Relaxed structures from a DFT study of randomly placed Al atoms on Ta sites in TaN (P-6m2); 5.9 per 100 lattice sites, or 12% of the Ta sites

They can include metastable forms, forms that only their symmetry keeps from distorting, and reference structures, such as a clean host or a free molecule. Many lattices were held, and may come from another functional. Learned potentials proposed many of the starting structures, and made any amorphous part.

A periodic cell (12 Al, 102 N and 90 Ta atoms), relaxed in PBEsol with the lattice free:
204
Lattice="8.7521 -0.0002 -8.5567 5.8309 10.1083 5.7008 7.2856 -7.5779 8.5485" pbc="T T T"
Ta 5.838 0 -5.697
Ta 8.771 -0.004 -5.685
Ta 10.227 2.507 -5.688
N 11.677 -1.83 -4.473
N 7.297 0.845 -4.264
N 10.229 0.808 -4.263
N 8.752 3.367 -4.271
N 11.677 3.363 -4.253
N 8.764 -1.666 -4.24
Al 10.28 -2.631 -2.989
Ta 13.091 -2.53 -2.922
Ta 13.138 2.542 -2.87
Ta 5.834 -0.001 -2.838
Ta 8.735 -0.004 -2.839
Al 11.766 0.081 -2.823
Ta 7.294 2.528 -2.821
Ta 10.22 2.531 -2.841
Ta 8.754 5.049 -2.836
Ta 11.679 5.047 -2.849
Ta 13.142 7.577 -2.844
Ta 14.579 10.092 -2.847
N 13.109 -4.207 -1.463
N 11.642 -1.653 -1.486
N 14.565 -1.68 -1.459
N 5.823 -1.693 -1.407
N 8.723 -1.653 -1.422
N 4.375 0.845 -1.415
N 7.289 0.848 -1.448
N 10.19 0.845 -1.422
N 13.108 0.838 -1.435
N 5.83 3.368 -1.435
N 8.749 3.375 -1.431
N 11.671 3.373 -1.433
N 14.583 3.391 -1.425
N 10.211 5.898 -1.418
N 13.134 5.903 -1.4
N 11.668 8.425 -1.421
N 14.59 8.422 -1.421
Ta 10.195 -2.515 -0.066
Ta 13.098 -2.513 -0.052
Ta 11.655 -5.05 -0.031
Ta 14.572 -5.052 -0.015
Ta 7.289 -2.51 -0.004
Ta 16.029 -2.527 -0.015
Ta 2.927 -0.012 0.022
Ta 5.834 0.004 0.016
Ta 8.735 0.022 -0.007
Ta 11.647 0.003 -0.03
Ta 14.57 0.004 -0.022
Ta 4.382 2.526 0.023
Ta 10.194 2.534 0.007
Ta 13.126 2.535 -0.015
Ta 16.038 2.531 -0.029
Ta 5.836 5.038 0.023
Ta 8.747 5.042 0.028
Ta 11.676 5.06 0.008
Ta 14.606 5.069 -0.026
Ta 10.209 7.586 0.015
Ta 13.143 7.591 0.01
Al 16.054 7.569 -0.001
Al 7.286 2.533 0.061
N 14.584 -6.733 1.426
N 10.205 -4.201 1.401
N 13.114 -4.205 1.409
N 16.036 -4.214 1.421
N 2.915 -1.664 1.422
N 5.823 -1.684 1.421
N 8.748 -1.673 1.412
N 11.654 -1.679 1.395
N 14.569 -1.682 1.409
N 17.491 -1.688 1.417
N 1.464 0.84 1.448
N 16.031 0.838 1.413
N 4.375 0.855 1.433
N 7.29 0.88 1.448
N 10.203 0.86 1.401
N 13.108 0.852 1.415
N 2.924 3.358 1.416
N 5.836 3.356 1.448
N 11.653 3.374 1.417
N 14.58 3.371 1.399
N 17.496 3.371 1.402
N 7.296 5.893 1.42
N 13.136 5.909 1.424
N 16.033 5.86 1.381
N 8.754 8.421 1.413
N 11.667 8.424 1.433
N 8.774 3.374 1.461
N 10.208 5.894 1.452
Ta 8.735 -5.047 2.832
Ta 11.659 -5.048 2.84
Al 4.393 -2.527 2.84
Ta 7.284 -2.522 2.837
Ta 10.2 -2.517 2.826
Ta 13.112 -2.519 2.834
Ta 16.037 -2.53 2.847
Ta 5.835 0.03 2.846
Ta 8.744 0.023 2.845
Ta 11.642 0.02 2.837
Ta 14.567 0.006 2.838
Ta 17.497 -0.003 2.84
Al 10.222 2.549 2.789
Ta 16.037 2.529 2.827
Ta 18.951 2.523 2.82
Ta 14.586 5.055 2.824
Ta 17.493 5.055 2.798
Ta 14.582 -5.051 2.851
Ta 2.941 -0.037 2.865
Ta 13.096 2.548 2.856
Al 4.42 2.565 2.863
Ta 7.304 2.558 2.872
Ta 2.931 5.048 2.861
Ta 5.846 5.056 2.867
Ta 8.74 5.051 2.897
Ta 11.662 5.061 2.88
Al 7.277 7.572 2.914
Ta 10.198 7.574 2.878
Ta 13.139 7.583 2.857
Ta 8.739 10.084 2.862
N 11.661 -6.732 4.275
N 7.283 -4.206 4.254
N 10.198 -4.209 4.266
N 13.116 -4.207 4.274
N 5.812 -1.683 4.266
N 8.743 -1.68 4.264
N 11.657 -1.683 4.262
N 14.574 -1.68 4.269
N 17.492 -1.683 4.272
N 4.364 0.848 4.261
N 10.201 0.836 4.28
N 16.031 0.84 4.268
N 18.953 0.842 4.269
N 7.3 0.862 4.273
N 13.104 0.854 4.27
N 5.829 3.377 4.277
N 8.742 3.417 4.341
N 11.663 3.395 4.304
N 14.573 3.372 4.272
N 17.493 3.364 4.256
N 20.409 3.369 4.26
N 4.388 5.889 4.265
N 10.198 5.883 4.312
N 13.122 5.898 4.255
N 16.041 5.903 4.253
N 5.849 8.408 4.313
N 8.741 8.417 4.32
N 7.281 5.888 4.355
Al 10.2 2.462 5.563
Ta 5.812 -5.052 5.67
Ta 8.739 -5.063 5.696
Ta 11.658 -5.05 5.708
Ta 7.269 -2.519 5.682
Ta 10.199 -2.524 5.695
Ta 13.113 -2.528 5.706
Ta 5.822 0.001 5.678
Ta 8.748 0.002 5.693
Ta 11.648 0.003 5.693
Ta 14.567 0.007 5.704
Ta 17.499 0.001 5.7
Ta 7.305 2.535 5.697
Ta 16.026 2.53 5.691
Ta 18.953 2.528 5.691
Ta 13.089 2.551 5.693
Al 5.81 5.035 5.666
Al 11.765 5.045 5.708
Ta 14.587 5.061 5.679
Ta 7.297 7.571 5.746
Ta 10.197 7.58 5.743
Ta 8.726 5.084 5.751
N 8.741 -6.745 7.122
N 7.279 -4.215 7.117
N 10.194 -4.214 7.127
N 8.736 -1.69 7.119
N 11.661 -1.687 7.124
N 14.58 -1.684 7.142
N 7.285 0.838 7.114
N 10.201 0.837 7.121
N 13.113 0.845 7.121
N 16.034 0.843 7.128
N 8.743 3.39 7.102
N 11.659 3.41 7.118
N 14.577 3.373 7.109
N 17.491 3.374 7.117
N 13.108 5.896 7.131
N 7.35 5.936 7.197
N 10.159 5.915 7.179
Ta 8.746 0.003 8.539
Ta 11.658 0.007 8.546
Ta 10.202 2.536 8.497
Ta 13.099 2.535 8.535
Al 8.726 5.011 8.539
Ta 11.634 5.064 8.521
Ta 8.746 -5.053 8.558
Ta 10.201 -2.539 8.557
Ta 14.575 -0.007 8.579
Ta 16.037 2.525 8.554
N 11.655 3.372 9.949
N 11.664 -1.685 9.984
N 10.202 0.842 9.96
N 13.119 0.843 9.951
N 14.572 3.365 9.974
N 10.193 5.88 9.956
Ta 11.677 -0.011 11.405
Ta 13.121 2.508 11.397

A periodic cell (12 Al, 102 N and 90 Ta atoms), relaxed in PBEsol with the lattice free:
204
Lattice="5.8336 -10.105 2.8424 5.8366 -0.0087 -11.4071 10.2036 7.5812 5.704" pbc="T T T"
Ta 5.838 -0.011 -11.4
N 7.3 0.835 -9.975
Ta 10.196 -7.572 -8.569
Ta 10.215 -2.555 -8.556
Al 8.758 -5.037 -8.54
Ta 7.302 -2.552 -8.527
Ta 5.839 -0.017 -8.544
Ta 8.756 -0.021 -8.536
Ta 10.218 2.527 -8.536
N 13.126 -4.212 -7.153
N 11.675 -1.697 -7.155
N 8.754 -6.736 -7.14
N 11.659 -6.74 -7.137
N 7.323 -4.227 -7.108
N 10.238 -4.193 -7.106
N 5.853 -1.696 -7.129
N 8.761 -1.705 -7.121
N 7.3 0.828 -7.112
N 10.21 0.834 -7.115
N 13.132 0.824 -7.122
N 11.66 3.338 -7.074
Al 8.747 -5.098 -5.778
Ta 10.21 -7.574 -5.714
Ta 13.125 -7.578 -5.7
Ta 11.657 -5.056 -5.714
Ta 14.589 -5.048 -5.703
Al 13.202 -2.582 -5.739
Ta 16.043 -2.551 -5.713
Al 7.242 -2.505 -5.685
Ta 10.238 -2.525 -5.709
Ta 2.924 -0.008 -5.699
Ta 5.843 0 -5.689
Ta 8.754 -0.019 -5.678
Ta 11.668 -0.034 -5.688
Ta 14.589 -0.022 -5.704
Ta 7.284 2.516 -5.688
Ta 10.211 2.497 -5.657
Ta 13.117 2.501 -5.672
Ta 16.043 2.529 -5.689
Ta 11.66 5.022 -5.696
Ta 14.581 5.041 -5.696
N 10.171 -4.208 -4.361
N 10.213 -9.268 -4.285
N 14.59 -6.75 -4.271
N 8.751 -6.741 -4.285
N 11.668 -6.732 -4.303
N 7.279 -4.209 -4.273
N 13.114 -4.232 -4.281
N 16.046 -4.227 -4.261
N 18.947 -4.226 -4.262
N 5.836 -1.693 -4.259
N 8.739 -1.745 -4.345
N 11.653 -1.699 -4.259
N 14.576 -1.694 -4.27
N 17.499 -1.693 -4.287
N 4.372 0.84 -4.273
N 7.312 0.842 -4.264
N 10.227 0.794 -4.287
N 13.113 0.8 -4.284
N 16.05 0.849 -4.273
N 11.669 3.335 -4.262
N 8.732 3.351 -4.263
N 14.575 3.354 -4.274
N 17.51 3.358 -4.263
N 13.124 5.885 -4.271
N 16.045 5.891 -4.267
Ta 7.292 -7.578 -2.861
Ta 10.21 -7.57 -2.866
Al 11.668 -5.056 -2.892
Ta 14.568 -5.055 -2.864
Ta 8.748 -5.045 -2.897
Ta 10.203 -2.551 -2.891
Ta 7.302 -2.539 -2.88
Ta 13.108 -2.537 -2.882
Ta 16.032 -2.533 -2.871
Ta 18.958 -2.539 -2.865
Ta 5.847 -0.015 -2.852
Ta 11.639 -0.037 -2.854
Ta 14.574 0.005 -2.861
Ta 17.519 0.011 -2.863
Ta 7.26 2.529 -2.858
Ta 11.668 5.037 -2.853
Ta 5.842 -5.05 -2.841
Ta 4.379 -2.54 -2.837
Al 8.795 -0.066 -2.842
Ta 2.915 -0.003 -2.847
Al 13.207 2.631 -2.825
Ta 16.07 2.556 -2.833
Al 10.207 2.669 -2.802
Ta 14.59 5.053 -2.841
N 10.161 0.909 -1.579
N 7.287 -4.211 -1.455
N 11.662 -1.707 -1.492
N 13.094 0.848 -1.465
N 5.819 -6.743 -1.428
N 8.748 -6.731 -1.441
N 11.665 -6.734 -1.409
N 4.385 -4.225 -1.416
N 10.21 -4.221 -1.433
N 13.119 -4.21 -1.426
N 16.039 -4.215 -1.428
N 2.914 -1.693 -1.416
N 5.838 -1.691 -1.426
N 8.756 -1.658 -1.442
N 14.572 -1.676 -1.441
N 17.497 -1.684 -1.438
N 20.421 -1.688 -1.434
N 4.37 0.839 -1.422
N 7.292 0.849 -1.431
N 16.048 0.852 -1.436
N 8.747 3.363 -1.435
N 11.668 3.357 -1.412
N 14.585 3.365 -1.404
N 13.122 5.89 -1.428
Ta 7.28 -7.563 -0.011
Ta 10.206 -7.581 -0.011
Al 5.91 -4.977 0.002
Ta 8.747 -5.042 -0.026
Ta 11.659 -5.044 -0.031
Ta 14.576 -5.048 -0.015
Ta 4.38 -2.56 0.009
Ta 7.309 -2.514 -0.02
Ta 10.205 -2.515 -0.034
Ta 13.11 -2.522 -0.029
Ta 16.037 -2.528 -0.015
Ta 18.958 -2.532 -0.01
Ta 2.917 -0.01 0.007
Ta 5.84 -0.004 -0.004
Ta 8.764 0.015 -0.041
Al 11.684 0.022 0.018
Ta 14.57 0.014 -0.019
Ta 17.506 0.003 -0.016
Ta 4.373 2.526 0.008
Ta 7.287 2.525 -0.004
Ta 10.211 2.514 -0.028
Ta 13.12 2.518 -0.005
Ta 16.058 2.54 0.005
Ta 11.664 5.032 -0.006
Ta 14.583 5.046 0.009
N 7.292 -9.264 1.417
N 5.81 -6.732 1.412
N 8.743 -6.733 1.409
N 11.662 -6.739 1.412
N 4.377 -4.218 1.403
N 7.274 -4.212 1.427
N 10.201 -4.206 1.404
N 13.118 -4.208 1.408
N 16.04 -4.214 1.407
N 2.921 -1.699 1.433
N 5.836 -1.688 1.417
N 8.757 -1.67 1.403
N 11.665 -1.678 1.422
N 14.576 -1.681 1.404
N 17.497 -1.687 1.415
N 4.371 0.841 1.433
N 7.294 0.84 1.419
N 10.216 0.843 1.421
N 13.115 0.84 1.434
N 16.044 0.84 1.414
N 5.826 3.37 1.408
N 8.743 3.367 1.427
N 11.665 3.354 1.423
N 14.577 3.366 1.432
N 10.205 5.888 1.427
N 13.116 5.89 1.432
Ta 7.279 -7.573 2.838
Ta 11.655 -5.053 2.85
Ta 14.573 -5.055 2.84
Ta 5.821 -5.042 2.839
Ta 8.734 -5.042 2.845
Ta 7.289 -2.527 2.847
Ta 10.206 -2.525 2.839
Ta 13.117 -2.535 2.834
Ta 16.039 -2.531 2.84
Ta 8.756 0.002 2.837
Ta 11.669 -0.003 2.832
Ta 14.578 0.002 2.843
Ta 10.203 2.525 2.847
Ta 5.833 -0.002 2.858
Ta 7.277 2.538 2.862
Ta 13.132 2.518 2.886
Ta 8.723 5.048 2.854
Ta 11.656 5.041 2.862
N 10.202 -4.212 4.247
N 13.113 -4.217 4.247
N 8.749 -6.74 4.277
N 8.74 -1.688 4.255
N 11.662 -1.692 4.265
N 14.58 -1.687 4.27
N 17.497 -1.684 4.271
N 10.213 0.847 4.277
N 13.132 0.818 4.272
N 8.737 3.362 4.285
N 11.667 3.361 4.285
N 10.202 5.895 4.283
Al 11.668 -5.046 5.697
Ta 13.109 -2.538 5.693
Ta 16.031 -2.53 5.694
Ta 11.67 -0.002 5.692
Ta 14.566 -0.016 5.694
Ta 11.662 5.046 5.72
Al 13.088 2.615 5.809
N 14.58 -1.682 7.12
N 13.139 0.835 7.084

A periodic cell (12 Al, 102 N and 90 Ta atoms), relaxed in PBEsol with the lattice free:
204
Lattice="-7.2911 7.5783 5.7026 -10.2081 -7.577 -2.8538 1.4601 -7.5748 11.403" pbc="T T T"
N -8.749 -6.738 -1.45
Ta -10.21 -7.573 -0.018
Ta -11.661 -5.062 -0.029
Ta -8.755 -5.06 -0.008
Ta -5.835 -5.051 -0.012
Ta -7.306 -2.527 0.009
Ta -4.376 -2.528 0.001
Ta -0.009 0.005 0.006
N -10.203 -9.26 1.403
N -11.681 -6.747 1.414
N -8.74 -6.743 1.433
N -5.823 -6.724 1.445
N -13.112 -4.209 1.42
N -10.202 -4.2 1.408
N -7.301 -4.216 1.422
N -4.366 -4.211 1.411
N -14.581 -1.678 1.429
N -11.657 -1.672 1.433
N -8.756 -1.678 1.436
N -5.837 -1.673 1.435
N -2.918 -1.677 1.416
N -4.358 0.841 1.411
N -1.464 0.821 1.427
Ta -8.739 -10.11 2.844
Ta -10.209 -7.569 2.834
Ta -7.286 -7.572 2.832
Ta -11.664 -5.053 2.833
Ta -8.752 -5.062 2.846
Ta -5.834 -5.042 2.843
Al -2.972 -4.969 2.828
Al -10.172 -2.629 2.844
Ta -4.379 -2.508 2.845
Ta -1.469 -2.545 2.846
Al -2.896 0.014 2.833
Ta -4.356 2.515 2.846
Ta -13.107 -2.516 2.853
Ta -7.287 -2.525 2.85
Al -8.607 -0.074 2.859
Ta -14.581 0.017 2.863
Ta -11.697 0.029 2.863
Ta -5.819 0.027 2.851
Al -7.177 2.553 2.882
N -10.212 0.845 4.246
N -10.206 -9.267 4.274
N -7.293 -9.257 4.272
N -11.666 -6.736 4.267
N -8.748 -6.74 4.276
N -5.825 -6.731 4.265
N -13.118 -4.206 4.268
N -10.204 -4.2 4.287
N -7.3 -4.212 4.273
N -4.363 -4.214 4.276
N -1.454 -4.216 4.273
N -14.583 -1.666 4.255
N -11.662 -1.659 4.273
N -8.757 -1.674 4.263
N -5.836 -1.671 4.263
N -2.913 -1.675 4.274
N -7.306 0.849 4.264
N -4.366 0.845 4.285
N -13.121 0.858 4.258
N -11.673 3.367 4.292
N -8.756 3.353 4.283
N -5.846 3.363 4.289
Ta -8.753 -10.123 5.703
Ta -10.202 -7.587 5.7
Ta -7.292 -7.586 5.704
Ta -4.366 -7.59 5.694
Ta -8.756 -5.053 5.717
Ta -2.908 -5.058 5.678
Ta -14.588 -5.043 5.697
Ta -11.659 -5.04 5.697
Ta -5.829 -5.044 5.7
Ta -16.031 -2.518 5.695
Ta -13.131 -2.509 5.693
Ta -10.215 -2.519 5.683
Ta -7.302 -2.524 5.69
Ta -4.377 -2.523 5.686
Ta -1.464 -2.543 5.685
Al -14.569 0.005 5.694
Ta -11.671 0.014 5.689
Ta -8.753 0.001 5.678
Ta -5.852 0.017 5.688
Ta -2.919 0 5.679
Ta -10.21 2.527 5.705
Ta -7.308 2.525 5.705
Ta -4.379 2.531 5.694
Ta -8.759 5.033 5.712
Ta -5.82 5.045 5.704
N -8.74 -11.786 7.144
N -10.209 -9.275 7.128
N -7.291 -9.258 7.133
N -4.374 -9.259 7.148
N -11.662 -6.73 7.13
N -8.751 -6.737 7.108
N -5.837 -6.736 7.133
N -2.91 -6.74 7.122
N -13.122 -4.207 7.122
N -10.21 -4.204 7.103
N -7.295 -4.213 7.106
N -4.372 -4.214 7.123
N -1.457 -4.217 7.107
N -14.581 -1.666 7.135
N -11.667 -1.674 7.116
N -8.755 -1.686 7.121
N -5.836 -1.677 7.122
N -2.916 -1.682 7.121
N -10.192 0.844 7.129
N -7.314 0.846 7.118
N -4.381 0.846 7.128
N -8.754 3.359 7.131
N -5.851 3.366 7.117
N -7.288 5.893 7.137
Al -10.207 -12.619 8.474
Ta -11.663 -10.112 8.547
Al -0.003 -5.047 8.547
Ta -13.118 -2.517 8.549
Ta -4.383 -2.525 8.547
Ta -1.457 -2.544 8.549
Ta -11.656 0.005 8.547
Ta -8.748 -0.027 8.547
Ta -5.846 0.015 8.546
Ta -2.921 0.002 8.544
Ta -7.286 -12.603 8.555
Ta -8.746 -10.11 8.559
Ta -5.824 -10.102 8.556
Ta -13.119 -7.571 8.552
Ta -10.197 -7.574 8.559
Ta -7.305 -7.566 8.567
Ta -4.378 -7.576 8.552
Ta -1.441 -7.576 8.556
Ta -14.591 -5.044 8.551
Ta -11.652 -5.041 8.561
Al -8.754 -5.04 8.589
Ta -5.845 -5.047 8.56
Ta -2.905 -5.044 8.551
Ta -10.202 -2.529 8.559
Ta -7.3 -2.528 8.551
Al -7.222 2.583 8.553
N -8.747 -11.782 9.985
N -5.822 -11.791 9.994
N -13.12 -9.251 9.977
N -10.206 -9.263 9.98
N -4.377 -9.252 9.975
N -1.46 -9.259 9.979
N -7.293 -9.248 9.991
N -14.589 -6.73 9.98
N -11.662 -6.731 9.979
N -8.751 -6.724 10.004
N -5.844 -6.732 9.99
N -2.905 -6.725 9.983
N 0.004 -6.748 9.991
N -16.051 -4.218 9.966
N -13.12 -4.208 9.984
N -10.207 -4.207 9.988
N -7.301 -4.218 10.004
N -4.38 -4.213 9.981
N -1.476 -4.201 9.979
N -11.66 -1.681 9.958
N -8.754 -1.692 9.955
N -5.832 -1.68 9.977
N -2.918 -1.678 9.976
N -10.191 0.827 9.974
N -4.379 0.843 9.969
N -7.312 0.853 9.968
N -5.847 3.365 9.986
Ta -11.66 -10.105 11.404
Ta -8.745 -10.102 11.423
Ta -13.124 -7.569 11.412
Ta -10.206 -7.571 11.421
Ta -7.3 -7.574 11.437
Ta -4.378 -7.557 11.424
Ta -1.443 -7.574 11.41
Ta -14.587 -5.034 11.413
Ta -11.665 -5.039 11.417
Ta -8.761 -5.044 11.416
Ta -5.846 -5.048 11.43
Ta -2.908 -5.039 11.409
Al -10.212 -2.564 11.398
Ta -13.118 -2.527 11.408
Ta -7.301 -2.539 11.407
Ta -4.376 -2.53 11.409
Ta -8.742 -0.017 11.4
Ta -5.851 0.001 11.403
Ta -7.299 2.527 11.396
N -14.592 -6.721 12.838
N -11.667 -6.723 12.824
N -5.841 -6.739 12.84
N -13.114 -4.209 12.818
N -10.213 -4.205 12.835
N -7.311 -4.218 12.834
N -4.385 -4.215 12.827
N -1.448 -4.203 12.832
N -5.831 -1.686 12.838
N -7.291 0.853 12.822
N -8.751 -6.73 12.862
N -8.754 -1.682 12.854
Ta -8.78 -5.033 14.249
Ta -10.207 -2.53 14.245
Al -11.657 -5.034 14.259
Ta -7.292 -2.534 14.256
Ta -4.371 -2.528 14.26
Ta -5.846 0.003 14.263
N -5.83 -1.691 15.676
